Relaxed structures from a DFT study of Zn on In's site at the inversion domain boundary of the type IDB* on (10-10) in InN (P63mc)

They can include metastable forms and reference structures, such as a clean host or a free molecule. Learned potentials proposed many of the starting structures, and made any amorphous part.

A guest at one site (In143N144Zn, charge -1), relaxed in r2SCAN:
288
Lattice="10.6427 0 0 0 11.4441 0 0 0 36.9844" pbc="T T T"
In 0 0.003 0.98
In 3.548 0.003 0.98
In 7.095 0.003 0.981
N 0 3.552 0.973
N 3.548 3.552 0.973
N 7.095 3.551 0.98
In 0 5.723 0.984
In 3.547 5.723 0.984
In 7.095 5.722 0.988
N 0 9.275 0.97
N 3.548 9.275 0.97
N 7.095 9.274 0.972
N 1.774 0.691 1.992
N 5.322 0.692 1.993
N 8.868 0.692 1.993
In 1.774 2.862 2.011
In 5.318 2.864 2.017
In 8.873 2.864 2.017
N 1.774 6.415 1.997
N 5.32 6.412 2.002
N 8.87 6.412 2.002
In 1.774 8.586 2.004
In 5.321 8.583 2.005
In 8.87 8.583 2.005
N 1.774 3.557 4.042
N 1.774 9.276 4.044
N 5.32 9.277 4.044
N 8.871 9.277 4.044
In 1.774 0.007 4.055
In 5.318 0.007 4.055
In 8.872 0.007 4.055
N 5.312 3.551 4.059
N 8.879 3.551 4.059
In 1.774 5.725 4.06
In 5.315 5.721 4.065
In 8.875 5.721 4.065
N -0.001 0.698 5.057
N 3.549 0.698 5.057
N 7.095 0.694 5.063
In 0.02 2.868 5.113
In 3.527 2.868 5.113
In 7.095 2.864 5.078
N 0.002 6.411 5.081
N 3.545 6.411 5.081
N 7.095 6.414 5.069
In 0.001 8.578 5.074
In 3.546 8.578 5.074
In 7.095 8.581 5.064
In 0.018 0.042 7.132
In 3.53 0.042 7.131
In 7.095 0.012 7.127
N 7.095 3.558 7.125
In 0.027 5.676 7.146
In 3.521 5.676 7.146
In 7.095 5.721 7.133
N 3.551 9.311 7.104
N 7.095 9.287 7.108
N 10.64 9.311 7.104
N 0.076 3.528 7.155
N 3.472 3.528 7.155
N 1.774 0.734 8.084
N 5.324 0.686 8.108
N 8.867 0.686 8.108
Zn 1.774 2.855 8.089
In 5.281 2.898 8.1
In 8.91 2.898 8.1
N 5.311 6.403 8.105
N 8.88 6.403 8.105
N 1.774 6.452 8.102
In 1.774 8.639 8.102
In 5.313 8.611 8.097
In 8.878 8.611 8.097
In 1.774 0.738 10.214
N 1.774 2.917 10.176
In 5.32 0.677 10.264
In 8.871 0.677 10.264
N 5.323 2.88 10.267
N 8.868 2.88 10.267
In 1.774 6.385 10.25
In 5.318 6.392 10.263
In 8.873 6.392 10.263
N 1.774 8.595 10.267
N 5.319 8.601 10.263
N 8.872 8.601 10.263
In 0.029 3.548 11.207
In 3.519 3.548 11.207
In 7.095 3.555 11.241
In 0.007 9.292 11.239
In 3.541 9.292 11.239
In 7.095 9.277 11.242
N 0.013 0.01 11.255
N 3.535 0.01 11.255
N 0.001 5.72 11.266
N 3.547 5.72 11.266
N 7.095 5.723 11.268
N 7.095 11.44 11.268
In 0.005 0.71 13.295
In 3.543 0.71 13.295
In 7.095 0.705 13.307
N 0.003 2.876 13.295
N 3.545 2.876 13.295
N 7.095 2.872 13.31
In 0.002 6.426 13.302
In 3.547 6.426 13.302
In 7.095 6.426 13.309
N 0.001 8.596 13.306
N 3.548 8.596 13.306
N 7.095 8.594 13.31
N 1.774 0.011 14.331
N 5.318 0.012 14.329
N 8.873 0.012 14.329
In 1.774 3.561 14.312
In 5.316 3.56 14.312
In 8.875 3.56 14.312
N 1.774 5.734 14.333
N 5.32 5.733 14.333
N 8.871 5.733 14.333
In 1.774 9.284 14.319
In 5.32 9.284 14.319
In 8.871 9.284 14.319
In 1.774 0.703 16.37
In 5.32 0.703 16.37
In 8.871 0.703 16.37
N 1.774 2.874 16.376
N 5.32 2.874 16.376
N 8.87 2.874 16.376
In 1.774 6.424 16.373
In 5.321 6.424 16.373
In 8.87 6.424 16.373
N 1.774 8.595 16.38
N 5.321 8.595 16.38
N 8.869 8.595 16.38
N 0.001 0.012 17.405
N 3.547 0.012 17.405
N 7.095 0.013 17.402
In 0.001 3.562 17.394
In 3.547 3.562 17.394
In 7.095 3.562 17.392
N 0.001 5.734 17.406
N 3.548 5.734 17.406
N 7.095 5.734 17.405
In 0 9.285 17.396
In 3.548 9.285 17.396
In 7.095 9.285 17.396
In 0 0.701 19.447
In 3.548 0.701 19.447
In 7.095 0.701 19.446
In 0 6.423 19.449
In 3.548 6.423 19.449
In 7.095 6.422 19.448
N 0 2.872 19.452
N 3.548 2.872 19.452
N 7.095 2.872 19.45
N 0 8.594 19.453
N 3.548 8.594 19.453
N 7.095 8.594 19.452
N 1.774 0.011 20.479
N 5.322 0.011 20.478
N 8.869 0.011 20.478
In 1.774 3.562 20.471
In 5.322 3.562 20.47
In 8.869 3.562 20.47
N 1.774 5.733 20.48
N 5.322 5.733 20.479
N 8.869 5.733 20.479
In 1.774 9.284 20.472
In 5.322 9.284 20.472
In 8.869 9.284 20.472
In 1.774 0.697 22.526
In 5.322 0.697 22.526
In 8.869 0.697 22.526
N 1.774 2.869 22.526
N 5.322 2.869 22.525
N 8.869 2.869 22.525
In 1.774 6.419 22.527
In 5.322 6.419 22.526
In 8.869 6.419 22.526
N 1.774 8.591 22.526
N 5.322 8.591 22.526
N 8.869 8.591 22.526
In 0 3.563 23.541
In 3.548 3.563 23.541
In 7.095 3.563 23.541
In 0 9.285 23.542
In 3.548 9.285 23.542
In 7.095 9.285 23.542
N 0 0.009 23.552
N 3.548 0.009 23.552
N 7.095 0.009 23.552
N 0 5.731 23.553
N 3.548 5.731 23.553
N 7.095 5.731 23.553
In 0 0.691 25.609
In 3.548 0.691 25.609
In 7.095 0.691 25.609
N 0 2.857 25.593
N 3.548 2.857 25.593
N 7.095 2.857 25.593
In 0 6.413 25.61
In 3.548 6.413 25.61
In 7.095 6.413 25.61
N 0 8.579 25.593
N 3.548 8.579 25.593
N 7.095 8.579 25.593
N 1.774 0.016 26.603
N 5.321 0.016 26.603
N 8.869 0.016 26.603
In 1.774 3.53 26.597
In 5.321 3.53 26.596
In 8.869 3.53 26.596
N 1.774 5.738 26.604
N 5.321 5.738 26.604
N 8.869 5.738 26.604
In 1.774 9.252 26.596
In 5.321 9.252 26.596
In 8.869 9.252 26.596
In 1.774 0.03 28.766
In 5.321 0.03 28.766
In 8.869 0.03 28.766
N 1.774 3.544 28.758
N 5.321 3.544 28.758
N 8.869 3.544 28.758
In 1.774 5.752 28.767
In 5.321 5.752 28.767
In 8.869 5.752 28.767
N 1.774 9.266 28.757
N 5.321 9.266 28.757
N 8.869 9.266 28.757
N 0 0.704 29.767
N 3.548 0.703 29.767
N 7.095 0.703 29.766
In 0 2.869 29.754
In 3.548 2.869 29.754
In 7.095 2.869 29.754
N 0 6.425 29.768
N 3.548 6.425 29.768
N 7.095 6.425 29.768
In 0 8.591 29.753
In 3.548 8.591 29.753
In 7.095 8.591 29.753
In 0 -0.001 31.821
In 3.548 -0.001 31.821
In 7.095 -0.001 31.82
N 0 3.553 31.809
N 3.548 3.553 31.809
N 7.095 3.553 31.808
In 0 5.721 31.822
In 3.548 5.721 31.822
In 7.095 5.721 31.822
N 0 9.275 31.808
N 3.548 9.275 31.808
N 7.095 9.275 31.808
N 1.774 0.693 32.834
N 5.321 0.693 32.834
N 8.869 0.693 32.834
In 1.774 2.865 32.838
In 5.322 2.865 32.838
In 8.868 2.865 32.838
N 1.774 6.415 32.836
N 5.322 6.415 32.836
N 8.869 6.415 32.836
In 1.774 8.587 32.836
In 5.321 8.587 32.836
In 8.869 8.587 32.836
In 1.774 0.002 34.89
In 5.322 0.001 34.89
In 8.868 0.001 34.89
N 1.774 3.552 34.883
N 5.323 3.552 34.884
N 8.868 3.552 34.884
In 1.774 5.723 34.892
In 5.322 5.723 34.893
In 8.868 5.723 34.893
N 1.774 9.274 34.881
N 5.322 9.274 34.882
N 8.868 9.274 34.881
N 0 0.692 35.906
N 3.548 0.692 35.906
N 7.095 0.692 35.907
In -0.001 2.863 35.917
In 3.548 2.863 35.917
In 7.095 2.863 35.921
N 0 6.413 35.909
N 3.548 6.413 35.909
N 7.095 6.412 35.912
In 0 8.585 35.914
In 3.548 8.585 35.914
In 7.095 8.584 35.915

A guest at one site (In143N144Zn, charge -1), relaxed in r2SCAN:
288
Lattice="10.6427 0 0 0 11.4441 0 0 0 36.9844" pbc="T T T"
In 0 0.011 0.991
In 3.542 0.009 0.991
In 7.101 0.009 0.991
N 0 3.56 0.97
N 3.545 3.559 0.971
N 7.098 3.559 0.971
In 0 5.731 0.981
In 3.546 5.731 0.981
In 7.097 5.731 0.981
N 0 9.283 0.97
N 3.547 9.282 0.97
N 7.097 9.282 0.97
N 1.772 0.698 2.01
N 5.322 0.699 1.995
N 8.871 0.698 2.011
In 1.771 2.867 2.01
In 5.322 2.869 2.001
In 8.872 2.867 2.009
N 1.774 6.424 1.994
N 5.322 6.423 1.992
N 8.87 6.424 1.994
In 1.772 8.596 2.009
In 5.322 8.594 2.002
In 8.871 8.596 2.009
N 1.766 3.567 4.047
N 5.322 3.568 4.039
N 8.877 3.567 4.047
N 1.775 9.29 4.043
N 5.322 9.283 4.043
N 8.868 9.29 4.043
In 1.746 0.02 4.093
In 5.322 0.012 4.059
In 8.898 0.02 4.093
In 1.765 5.739 4.056
In 5.322 5.738 4.052
In 8.879 5.739 4.056
N 0 0.678 5.143
N 3.55 0.705 5.062
N 7.093 0.705 5.063
In 0 2.827 5.08
In 3.545 2.87 5.059
In 7.098 2.87 5.059
N 3.547 6.425 5.064
N 7.096 6.425 5.064
N 0 6.451 5.063
In 0 8.632 5.098
In 3.544 8.595 5.067
In 7.099 8.595 5.067
Zn 0 0.005 7.12
In 3.51 0.022 7.128
In 7.134 0.022 7.128
N 0 3.602 7.1
N 3.538 3.571 7.108
N 7.104 3.571 7.108
In 3.537 5.737 7.126
In 7.106 5.737 7.126
In 0 5.753 7.12
N 3.55 9.297 7.11
N 7.093 9.297 7.11
N 0 9.384 7.106
N 1.702 0.648 8.068
N 8.942 0.649 8.068
N 5.322 0.682 8.095
In 1.75 2.836 8.071
In 8.893 2.837 8.071
In 5.321 2.888 8.09
N 1.772 6.449 8.099
N 5.321 6.409 8.105
N 8.871 6.448 8.099
In 5.321 8.621 8.101
In 1.743 8.673 8.094
In 8.9 8.673 8.094
In 1.759 0.638 10.214
In 8.884 0.638 10.214
N 1.77 2.857 10.248
N 8.873 2.857 10.248
In 1.773 6.401 10.249
In 8.87 6.401 10.249
In 5.321 0.665 10.251
N 5.321 2.875 10.259
In 5.321 6.384 10.26
N 1.773 8.604 10.267
N 5.321 8.59 10.268
N 8.87 8.604 10.267
In 0 3.542 11.227
In 3.536 3.541 11.229
In 7.106 3.541 11.229
In 3.548 9.275 11.246
In 7.095 9.275 11.246
N 0 5.713 11.259
N 3.542 5.711 11.262
N 7.1 5.711 11.262
In 0 9.275 11.253
N 0 11.435 11.273
N 3.542 11.438 11.257
N 7.101 11.439 11.257
In 0 0.702 13.301
In 3.544 0.698 13.296
In 7.099 0.698 13.296
N 0 2.87 13.304
N 3.546 2.866 13.303
N 7.096 2.866 13.303
In 0 6.414 13.302
In 3.546 6.417 13.303
In 7.096 6.417 13.303
N 0 8.582 13.317
N 3.547 8.585 13.312
N 7.095 8.585 13.312
N 1.773 0.004 14.333
N 5.321 0.006 14.326
N 8.869 0.004 14.333
In 1.773 3.553 14.318
In 5.321 3.552 14.314
In 8.869 3.553 14.318
N 1.774 5.725 14.333
N 5.321 5.725 14.33
N 8.869 5.725 14.333
In 1.774 9.277 14.324
In 5.321 9.278 14.322
In 8.869 9.277 14.324
In 1.774 0.697 16.373
In 5.321 0.697 16.369
In 8.868 0.697 16.373
N 1.774 2.868 16.379
N 5.321 2.868 16.377
N 8.869 2.868 16.379
In 1.773 6.418 16.374
In 5.321 6.418 16.372
In 8.869 6.418 16.374
N 1.774 8.589 16.384
N 5.321 8.589 16.382
N 8.868 8.589 16.384
N 0 0.007 17.406
N 3.549 0.007 17.405
N 7.094 0.007 17.405
In 0 3.557 17.397
In 3.548 3.557 17.396
In 7.094 3.557 17.396
N 0 5.729 17.406
N 3.548 5.729 17.406
N 7.095 5.729 17.406
In 0 9.28 17.4
In 3.548 9.28 17.399
In 7.094 9.28 17.399
In 0 0.697 19.45
In 3.548 0.697 19.449
In 7.094 0.697 19.449
In 0 6.419 19.45
In 3.548 6.419 19.449
In 7.095 6.419 19.449
N 0 2.869 19.453
N 3.548 2.869 19.453
N 7.095 2.869 19.453
N 0 8.59 19.455
N 3.548 8.59 19.455
N 7.095 8.59 19.455
N 1.774 0.008 20.48
N 5.321 0.008 20.48
N 8.868 0.008 20.48
In 1.774 3.559 20.473
In 5.321 3.559 20.473
In 8.869 3.559 20.473
N 1.774 5.73 20.48
N 5.321 5.73 20.48
N 8.869 5.73 20.48
In 1.774 9.281 20.474
In 5.321 9.281 20.474
In 8.869 9.281 20.474
In 1.774 0.695 22.528
In 5.321 0.695 22.528
In 8.869 0.695 22.528
N 1.774 2.867 22.526
N 5.321 2.867 22.526
N 8.869 2.867 22.526
In 1.774 6.417 22.528
In 5.321 6.417 22.528
In 8.869 6.417 22.528
N 1.774 8.589 22.528
N 5.321 8.589 22.528
N 8.869 8.589 22.528
In 0 3.561 23.543
In 3.547 3.561 23.543
In 7.095 3.561 23.543
In 0 9.283 23.544
In 3.547 9.283 23.544
In 7.095 9.283 23.544
N 0 0.007 23.553
N 3.547 0.007 23.554
N 7.095 0.007 23.554
N 0 5.729 23.553
N 3.547 5.729 23.553
N 7.095 5.729 23.553
In 0 0.69 25.611
In 3.548 0.69 25.611
In 7.095 0.69 25.611
N 0 2.856 25.594
N 3.548 2.856 25.594
N 7.095 2.856 25.594
In 0 6.412 25.611
In 3.548 6.412 25.611
In 7.095 6.412 25.611
N 0 8.578 25.595
N 3.548 8.578 25.595
N 7.095 8.578 25.595
N 1.774 0.015 26.604
N 5.321 0.015 26.604
N 8.869 0.015 26.604
In 1.774 3.529 26.597
In 5.321 3.529 26.598
In 8.869 3.529 26.597
N 1.774 5.737 26.603
N 5.321 5.737 26.604
N 8.869 5.737 26.603
In 1.774 9.251 26.598
In 5.321 9.251 26.598
In 8.869 9.251 26.598
In 1.774 0.029 28.768
In 5.321 0.029 28.768
In 8.869 0.029 28.768
N 1.774 3.544 28.758
N 5.321 3.544 28.758
N 8.869 3.544 28.758
In 1.774 5.751 28.767
In 5.321 5.751 28.767
In 8.869 5.751 28.767
N 1.774 9.266 28.758
N 5.321 9.266 28.758
N 8.869 9.266 28.758
N 0 0.703 29.767
N 3.548 0.703 29.768
N 7.095 0.703 29.768
In 0 2.869 29.754
In 3.548 2.869 29.755
In 7.095 2.869 29.755
N 0 6.426 29.766
N 3.548 6.426 29.767
N 7.095 6.426 29.767
In 0 8.591 29.754
In 3.548 8.591 29.755
In 7.095 8.591 29.755
In 0 0 31.823
In 3.548 0 31.824
In 7.095 0 31.824
N 0 3.554 31.808
N 3.548 3.554 31.808
N 7.095 3.554 31.808
In 0 5.722 31.821
In 3.548 5.722 31.822
In 7.095 5.722 31.822
N 0 9.276 31.807
N 3.548 9.276 31.808
N 7.095 9.276 31.808
N 1.774 0.695 32.836
N 5.322 0.695 32.838
N 8.869 0.695 32.836
In 1.774 2.867 32.838
In 5.322 2.866 32.839
In 8.869 2.867 32.838
N 1.774 6.417 32.833
N 5.322 6.417 32.834
N 8.869 6.417 32.833
In 1.774 8.589 32.837
In 5.322 8.589 32.838
In 8.869 8.589 32.837
In 1.774 0.005 34.895
In 5.322 0.005 34.897
In 8.87 0.005 34.895
N 1.774 3.556 34.881
N 5.322 3.556 34.883
N 8.869 3.556 34.881
In 1.774 5.727 34.891
In 5.322 5.727 34.892
In 8.869 5.727 34.891
N 1.774 9.278 34.881
N 5.322 9.278 34.882
N 8.869 9.278 34.881
N 0 0.696 35.912
N 3.547 0.695 35.912
N 7.097 0.695 35.912
In 0 2.867 35.916
In 3.547 2.867 35.916
In 7.096 2.867 35.916
N 0 6.419 35.906
N 3.548 6.419 35.906
N 7.096 6.419 35.906
In 0 8.591 35.916
In 3.547 8.591 35.915
In 7.096 8.591 35.915

A guest at one site (In143N144Zn, charge -1), relaxed in r2SCAN:
288
Lattice="10.6427 0 0 0 11.4441 0 0 0 36.9844" pbc="T T T"
In -0.001 0.016 0.981
In 3.543 0.016 0.984
In 7.099 0.016 0.984
N -0.001 3.568 0.97
N 3.537 3.56 0.985
N 7.104 3.56 0.985
In -0.001 5.736 0.984
In 3.541 5.73 0.989
In 7.101 5.73 0.989
N -0.001 9.287 0.971
N 3.546 9.287 0.971
N 7.096 9.287 0.971
N 1.772 0.708 1.989
N 5.321 0.705 1.991
N 8.869 0.708 1.989
In 1.753 2.882 2.046
In 5.321 2.878 2.009
In 8.888 2.882 2.045
N 1.771 6.427 2.005
N 5.321 6.425 1.995
N 8.871 6.427 2.005
In 1.772 8.597 2.009
In 5.321 8.595 1.998
In 8.87 8.597 2.009
In 5.321 0.02 4.048
N 1.773 9.316 4.041
N 5.321 9.289 4.042
N 8.869 9.316 4.041
In 1.744 0.059 4.061
In 8.897 0.059 4.06
N 1.705 3.537 4.085
N 8.936 3.536 4.085
N 5.321 3.56 4.056
In 1.751 5.689 4.06
In 5.321 5.73 4.052
In 8.891 5.689 4.06
In 3.508 2.879 5.049
In 7.133 2.879 5.049
In 3.538 8.591 5.047
In 7.104 8.591 5.047
N 3.549 0.706 5.06
N 7.092 0.706 5.06
N -0.001 0.789 5.058
Zn -0.001 2.86 5.051
N 3.538 6.424 5.057
N 7.103 6.424 5.057
N -0.001 6.454 5.061
In -0.001 8.607 5.051
N -0.001 3.542 7.021
In 3.545 0.014 7.108
In 7.097 0.014 7.108
In -0.001 0.053 7.072
N 3.548 3.571 7.108
N 7.094 3.571 7.108
In -0.001 5.689 7.085
In 3.543 5.733 7.111
In 7.099 5.733 7.111
N -0.001 9.32 7.1
N 3.546 9.292 7.102
N 7.096 9.292 7.102
N 1.774 0.683 8.103
N 5.321 0.681 8.107
N 8.868 0.683 8.103
In 1.743 2.892 8.053
In 5.321 2.889 8.088
In 8.899 2.892 8.053
N 1.763 6.412 8.096
N 5.321 6.41 8.104
N 8.878 6.412 8.096
In 1.763 8.618 8.086
In 5.321 8.615 8.091
In 8.879 8.618 8.086
In 1.772 0.674 10.249
In 8.87 0.674 10.249
N 1.771 2.878 10.243
N 8.871 2.878 10.243
In 1.77 6.385 10.247
In 8.871 6.385 10.247
In 5.321 0.666 10.259
N 5.321 2.872 10.261
In 5.321 6.388 10.257
N 1.772 8.593 10.258
N 5.321 8.596 10.262
N 8.87 8.593 10.258
In 0 3.547 11.232
In 3.542 3.547 11.232
In 7.1 3.547 11.232
In 0 9.274 11.24
In 3.544 9.272 11.24
In 7.098 9.272 11.24
N -0.001 5.714 11.265
N 3.545 5.715 11.263
N 7.097 5.715 11.263
N 0 11.439 11.264
N 3.544 11.437 11.266
N 7.098 11.437 11.266
In 0 0.699 13.305
In 3.546 0.699 13.306
In 7.096 0.699 13.306
N 0 2.866 13.304
N 3.546 2.867 13.304
N 7.096 2.867 13.304
In 0 6.42 13.304
In 3.546 6.419 13.304
In 7.096 6.419 13.304
N 0 8.588 13.308
N 3.547 8.587 13.308
N 7.095 8.587 13.308
N 1.773 0.004 14.333
N 5.321 0.004 14.332
N 8.869 0.004 14.333
In 1.773 3.554 14.32
In 5.321 3.554 14.317
In 8.869 3.554 14.32
N 1.773 5.726 14.333
N 5.321 5.726 14.331
N 8.869 5.726 14.333
In 1.773 9.276 14.322
In 5.321 9.276 14.321
In 8.869 9.277 14.322
In 1.773 0.697 16.376
In 5.321 0.697 16.375
In 8.869 0.697 16.376
N 1.773 2.868 16.379
N 5.321 2.868 16.378
N 8.869 2.868 16.379
In 1.773 6.418 16.376
In 5.321 6.418 16.374
In 8.869 6.418 16.376
N 1.773 8.589 16.381
N 5.321 8.589 16.38
N 8.869 8.589 16.381
N 0 0.006 17.407
N 3.547 0.006 17.406
N 7.095 0.006 17.406
In 0 3.557 17.399
In 3.548 3.557 17.398
In 7.094 3.557 17.398
N 0 5.728 17.407
N 3.547 5.728 17.406
N 7.095 5.728 17.406
In 0 9.279 17.4
In 3.547 9.279 17.4
In 7.095 9.279 17.4
In 0 0.696 19.452
In 3.547 0.696 19.452
In 7.095 0.696 19.452
N 0 2.867 19.454
N 3.547 2.867 19.453
N 7.095 2.867 19.453
In 0 6.418 19.452
In 3.547 6.418 19.451
In 7.095 6.418 19.451
N 0 8.589 19.454
N 3.547 8.589 19.454
N 7.095 8.589 19.454
N 1.774 0.006 20.48
N 5.321 0.006 20.48
N 8.868 0.006 20.48
In 1.774 3.557 20.475
In 5.321 3.557 20.475
In 8.868 3.557 20.475
N 1.774 5.728 20.48
N 5.321 5.728 20.48
N 8.868 5.728 20.48
In 1.774 9.279 20.476
In 5.321 9.279 20.476
In 8.869 9.279 20.476
In 1.774 0.693 22.53
In 5.321 0.693 22.53
In 8.869 0.693 22.53
N 1.773 2.865 22.527
N 5.321 2.865 22.527
N 8.869 2.865 22.527
In 1.773 6.415 22.53
In 5.321 6.415 22.53
In 8.869 6.415 22.53
N 1.773 8.587 22.527
N 5.321 8.587 22.527
N 8.869 8.587 22.527
In 0 3.558 23.546
In 3.547 3.558 23.546
In 7.095 3.558 23.546
In 0 9.28 23.546
In 3.547 9.28 23.546
In 7.095 9.28 23.546
N 0 0.005 23.554
N 3.547 0.005 23.554
N 7.095 0.005 23.554
N 0 5.727 23.554
N 3.547 5.727 23.554
N 7.095 5.727 23.554
In 0 0.687 25.613
In 3.547 0.687 25.613
In 7.095 0.687 25.613
N 0 2.853 25.595
N 3.547 2.853 25.595
N 7.095 2.853 25.595
In 0 6.409 25.614
In 3.547 6.409 25.614
In 7.095 6.409 25.614
N 0 8.575 25.595
N 3.547 8.575 25.595
N 7.095 8.575 25.595
N 1.773 0.012 26.604
N 5.321 0.012 26.604
N 8.869 0.012 26.604
In 1.774 3.526 26.601
In 5.321 3.526 26.601
In 8.868 3.526 26.601
N 1.773 5.734 26.605
N 5.321 5.734 26.605
N 8.869 5.734 26.605
In 1.773 9.248 26.6
In 5.321 9.248 26.6
In 8.869 9.248 26.6
In 1.774 0.028 28.77
In 5.321 0.028 28.77
In 8.868 0.028 28.77
N 1.774 3.542 28.76
N 5.321 3.542 28.759
N 8.868 3.542 28.76
In 1.774 5.749 28.771
In 5.321 5.749 28.771
In 8.868 5.749 28.771
N 1.774 9.264 28.759
N 5.321 9.264 28.759
N 8.868 9.264 28.759
N 0 0.703 29.767
N 3.547 0.703 29.767
N 7.095 0.703 29.767
In 0 2.868 29.758
In 3.548 2.868 29.759
In 7.094 2.868 29.759
N 0 6.424 29.768
N 3.547 6.424 29.769
N 7.094 6.424 29.769
In 0 8.59 29.757
In 3.547 8.59 29.758
In 7.095 8.59 29.758
In 0 0.001 31.824
In 3.548 0.001 31.824
In 7.094 0.001 31.824
N 0 3.555 31.81
N 3.548 3.554 31.811
N 7.093 3.554 31.811
In 0 5.723 31.825
In 3.548 5.722 31.826
In 7.094 5.722 31.826
N 0 9.277 31.808
N 3.548 9.277 31.809
N 7.094 9.277 31.809
N 1.774 0.696 32.833
N 5.321 0.696 32.835
N 8.868 0.696 32.833
In 1.774 2.868 32.842
In 5.321 2.869 32.847
In 8.868 2.868 32.842
N 1.774 6.418 32.836
N 5.321 6.417 32.839
N 8.868 6.418 32.836
In 1.773 8.59 32.84
In 5.321 8.59 32.842
In 8.868 8.59 32.84
In 1.774 0.009 34.893
In 5.321 0.009 34.895
In 8.868 0.009 34.893
N 1.773 3.558 34.884
N 5.321 3.557 34.891
N 8.868 3.558 34.884
In 1.773 5.729 34.895
In 5.321 5.727 34.899
In 8.868 5.729 34.895
N 1.774 9.281 34.882
N 5.321 9.281 34.883
N 8.868 9.281 34.882
N -0.001 0.699 35.904
N 3.547 0.7 35.907
N 7.095 0.7 35.907
In -0.001 2.871 35.923
In 3.543 2.872 35.929
In 7.098 2.872 35.929
N -0.001 6.424 35.907
N 3.546 6.421 35.912
N 7.096 6.421 35.912
In -0.001 8.594 35.917
In 3.546 8.592 35.918
In 7.095 8.592 35.918
